Relaxed point defects in LaPtAl (Pnma)

Each is one defect in a periodic cell, named by the atoms that it adds and removes. Nearby atoms may have rearranged, and its site needn't be the most stable one. Unless it was free, the lattice is the bulk crystal's, which may come from another functional.

One La vacancy (Al16La15Pt16), relaxed in r2SCAN:
47
Lattice="-7.3005 0 7.8298 7.3005 -9.1398 0 14.6009 -18.2795 15.6596" pbc="T T T"
Al 6.365 -10.095 3.162
Al 0.993 -3.531 4.437
Pt 5.705 -7.997 4.786
Pt -1.548 -3.508 4.868
La 3.384 -5.75 5.288
La -3.917 -1.105 5.288
La 7.026 -10.279 6.305
La -0.223 -5.906 6.639
Pt 9.374 -12.583 6.88
Pt 2.159 -7.997 6.922
Al 4.7 -7.997 7.283
Al -2.649 -3.435 7.276
Al 9.959 -14.824 8.352
Al 2.658 -10.31 8.352
Pt 5.242 -10.291 8.713
Pt -2.192 -5.691 8.696
La 7.548 -12.526 9.196
La 11.103 -17.137 10.263
La 3.96 -12.591 10.371
Pt 8.883 -14.806 10.753
Pt 1.582 -10.328 10.753
Al -0.936 -5.899 10.992
Al 13.612 -19.374 11.296
Al 0.886 -7.997 11.867
Al 8.293 -12.463 12.267
Pt 12.991 -17.137 12.668
Pt 5.752 -12.487 12.698
La 10.661 -14.868 13.091
La 3.361 -10.267 13.091
La 7.026 -14.856 14.135
La 14.378 -19.228 14.469
Pt 16.674 -21.692 14.71
Pt 9.307 -17.137 14.682
Al 11.855 -17.137 15.124
Al 4.651 -12.56 15.106
Al 17.182 -23.985 16.137
Al 9.881 -19.429 16.137
Pt 12.409 -19.444 16.526
Pt 5.242 -14.843 16.543
La 14.848 -21.748 17.026
La 7.526 -17.137 17.01
La 18.513 -26.277 18.138
La 11.26 -21.683 18.201
Pt 16.167 -24.02 18.634
Pt 8.866 -19.394 18.634
Al 13.612 -24.04 19.126
Al 8.274 -17.137 20.075

One Pt vacancy (Al16La16Pt15), relaxed in r2SCAN:
47
Lattice="-7.3005 0 7.8298 7.3005 -9.1398 0 14.6009 -18.2795 15.6596" pbc="T T T"
Al 6.279 -10.247 3.383
Al 1.036 -3.405 4.44
Pt 5.731 -7.997 4.86
Pt -1.529 -3.447 4.855
La 3.373 -5.7 5.265
La -3.927 -1.155 5.265
La -0.274 -5.707 6.435
La 7.001 -10.321 6.462
Pt 9.393 -12.574 6.902
Pt 2.143 -7.997 6.865
Al 4.71 -7.997 7.294
Al -2.658 -3.434 7.338
Al 9.944 -14.828 8.331
Al 2.644 -10.306 8.331
Pt 5.205 -10.266 8.733
Pt -2.114 -5.708 8.766
La 0.317 -7.997 9.099
La 7.55 -12.593 9.236
La 11.211 -17.137 10.336
La 3.957 -12.479 10.451
Pt 8.85 -14.867 10.837
Pt 1.55 -10.267 10.837
Al 13.591 -19.332 11.19
Al 6.279 -14.887 11.213
Al 0.901 -7.997 12.14
Al 8.336 -12.59 12.27
Pt 12.98 -17.137 12.722
Pt 5.771 -12.548 12.685
La 10.639 -14.949 13.208
La 3.339 -10.185 13.208
La 14.327 -19.427 14.265
La 7.001 -14.813 14.292
Pt 16.693 -21.7 14.732
Al 12.047 -17.137 15.214
Al 4.643 -12.56 15.168
Al 17.265 -23.811 16.28
Al 9.965 -19.603 16.28
Pt 12.487 -19.426 16.596
Pt 5.205 -14.868 16.563
La 7.753 -17.137 16.791
La 14.851 -21.681 17.066
La 18.515 -26.277 18.215
La 11.257 -21.795 18.281
Pt 16.129 -23.993 18.643
Pt 8.829 -19.42 18.643
Al 13.591 -24.082 19.019
Al 8.239 -17.137 20.003

One Al vacancy (Al15La16Pt16), relaxed in r2SCAN:
47
Lattice="-7.3005 0 7.8298 7.3005 -9.1398 0 14.6009 -18.2795 15.6596" pbc="T T T"
Al 6.258 -10.412 3.334
Al 0.969 -3.464 4.458
Pt 5.694 -7.997 4.671
Pt -1.594 -3.467 4.832
La 3.419 -5.741 5.288
La -3.882 -1.114 5.288
La 7.109 -10.113 6.294
La -0.235 -5.757 6.508
Pt 9.389 -12.545 6.895
Pt 2.093 -7.997 6.997
Al 4.688 -7.997 7.284
Al -2.632 -3.401 7.27
Al 9.941 -14.864 8.32
Al 2.641 -10.271 8.32
Pt 5.247 -10.255 8.666
Pt -2.095 -5.669 8.734
La 7.523 -12.473 9.161
La 0.312 -7.997 9.578
La 11.207 -17.137 10.316
La 3.894 -12.505 10.346
Pt 8.885 -14.679 10.747
Pt 1.584 -10.456 10.747
Al 6.258 -14.722 11.164
Al 13.571 -19.41 11.275
Al 8.269 -12.531 12.288
Pt 13.029 -17.137 12.648
Pt 5.707 -12.528 12.662
La 10.654 -14.921 13.167
La 3.354 -10.214 13.167
La 7.109 -15.021 14.123
La 14.366 -19.377 14.338
Pt 16.689 -21.729 14.724
Pt 9.49 -17.137 15.046
Al 4.668 -12.594 15.1
Al 12.085 -17.137 15.165
Al 17.244 -23.949 16.211
Al 9.944 -19.465 16.211
Pt 5.247 -14.879 16.495
Pt 12.506 -19.466 16.563
La 14.824 -21.801 16.991
La 7.528 -17.137 17.124
La 18.513 -26.277 18.147
La 11.194 -21.769 18.175
Pt 16.159 -23.979 18.698
Pt 8.858 -19.435 18.698
Al 13.571 -24.004 19.105
Al 8.327 -17.137 20.15
